Relaxed crystal structures

K2TcBr6 (Fm-3m), relaxed in r2SCAN+rVV10:
{"group": "Fm-3m", "cell": {"a": 10.289}, "sites": [["K", "8c", 0.25, 0.25, 0.25], ["Tc", "4a", 0, 0, 0], ["Br", "24e", 0.2442, 0, 0]]}

Rb2TcI6 (Fm-3m), relaxed in r2SCAN+rVV10:
{"group": "Fm-3m", "cell": {"a": 11.251}, "sites": [["Rb", "8c", 0.25, 0.25, 0.25], ["Tc", "4a", 0, 0, 0], ["I", "24e", 0.2433, 0, 0]]}

Li2TcBr6 (P-31m), relaxed in r2SCAN+rVV10:
{"group": "P-31m", "cell": {"a": 6.496, "c": 5.96}, "sites": [["Li", "2d", "1/3", "2/3", 0.5], ["Tc", "1a", 0, 0, 0], ["Br", "6k", 0.3208, 0, 0.238]]}

Na2TcI6 (P-31m), relaxed in r2SCAN+rVV10:
{"group": "P-31m", "cell": {"a": 7.324, "c": 6.807}, "sites": [["Na", "2d", "1/3", "2/3", 0.5], ["Tc", "1a", 0, 0, 0], ["I", "6k", 0.3092, 0, 0.2256]]}

Na2TcI6 (P-31m), relaxed in r2SCAN+rVV10:
{"group": "P-31m", "cell": {"a": 7.507, "c": 6.825}, "sites": [["Na", "2c", "1/3", "2/3", 0], ["Tc", "1a", 0, 0, 0], ["I", "6k", 0.295, 0, 0.2405]]}

Li2TcBr6 (C2/m), relaxed in r2SCAN+rVV10:
{"group": "C2/m", "cell": {"a": 20.134, "b": 3.661, "c": 6.095, "beta": 88.37}, "sites": [["Tc", "2a", 0, 0, 0], ["Li", "4i", 0.1857, 0.5, -0.0162], ["Br", "4i", 0.0511, 0.5, 0.2338], ["Br", "4i", 0.8992, 0, 0.2465], ["Br", "4i", 0.2124, 0, 0.2547]]}

TcBr4 (P2/m), relaxed in r2SCAN+rVV10:
{"group": "P2/m", "cell": {"a": 6.363, "b": 3.623, "c": 6.028, "beta": 86.24}, "sites": [["Tc", "1a", 0, 0, 0], ["Br", "2n", 0.1709, 0.5, 0.2244], ["Br", "2m", 0.6914, 0, 0.267]]}

K2TcF6 (P-3m1), relaxed in r2SCAN+rVV10:
{"group": "P-3m1", "cell": {"a": 5.741, "c": 4.516}, "sites": [["K", "2d", "1/3", "2/3", 0.7101], ["Tc", "1a", 0, 0, 0], ["F", "6i", 0.164, 0.836, 0.2329]]}

Li2TcBr6 (C2/m), relaxed in r2SCAN+rVV10:
{"group": "C2/m", "cell": {"a": 6.691, "b": 11.402, "c": 6.465, "beta": 110.15}, "sites": [["Tc", "2a", 0, 0, 0], ["Li", "4h", 0, 0.1509, 0.5], ["Br", "4i", 0.2428, 0, 0.7758], ["Br", "8j", 0.2262, 0.1564, 0.2471]]}

Li2TcCl6 (C2/m), relaxed in r2SCAN+rVV10:
{"group": "C2/m", "cell": {"a": 19.248, "b": 3.467, "c": 5.696, "beta": 88.48}, "sites": [["Tc", "2a", 0, 0, 0], ["Li", "4i", 0.187, 0.5, -0.0236], ["Cl", "4i", 0.05, 0.5, 0.2337], ["Cl", "4i", 0.9013, 0, 0.2447], ["Cl", "4i", 0.2102, 0, 0.2441]]}

Li2TcBr6 (P312), relaxed in r2SCAN+rVV10:
{"group": "P312", "cell": {"a": 6.527, "c": 6.063}, "sites": [["Tc", "1a", 0, 0, 0], ["Li", "1c", "1/3", "2/3", 0], ["Li", "1f", "2/3", "1/3", 0.5], ["Br", "6l", 0.3115, -0.0078, 0.2401]]}
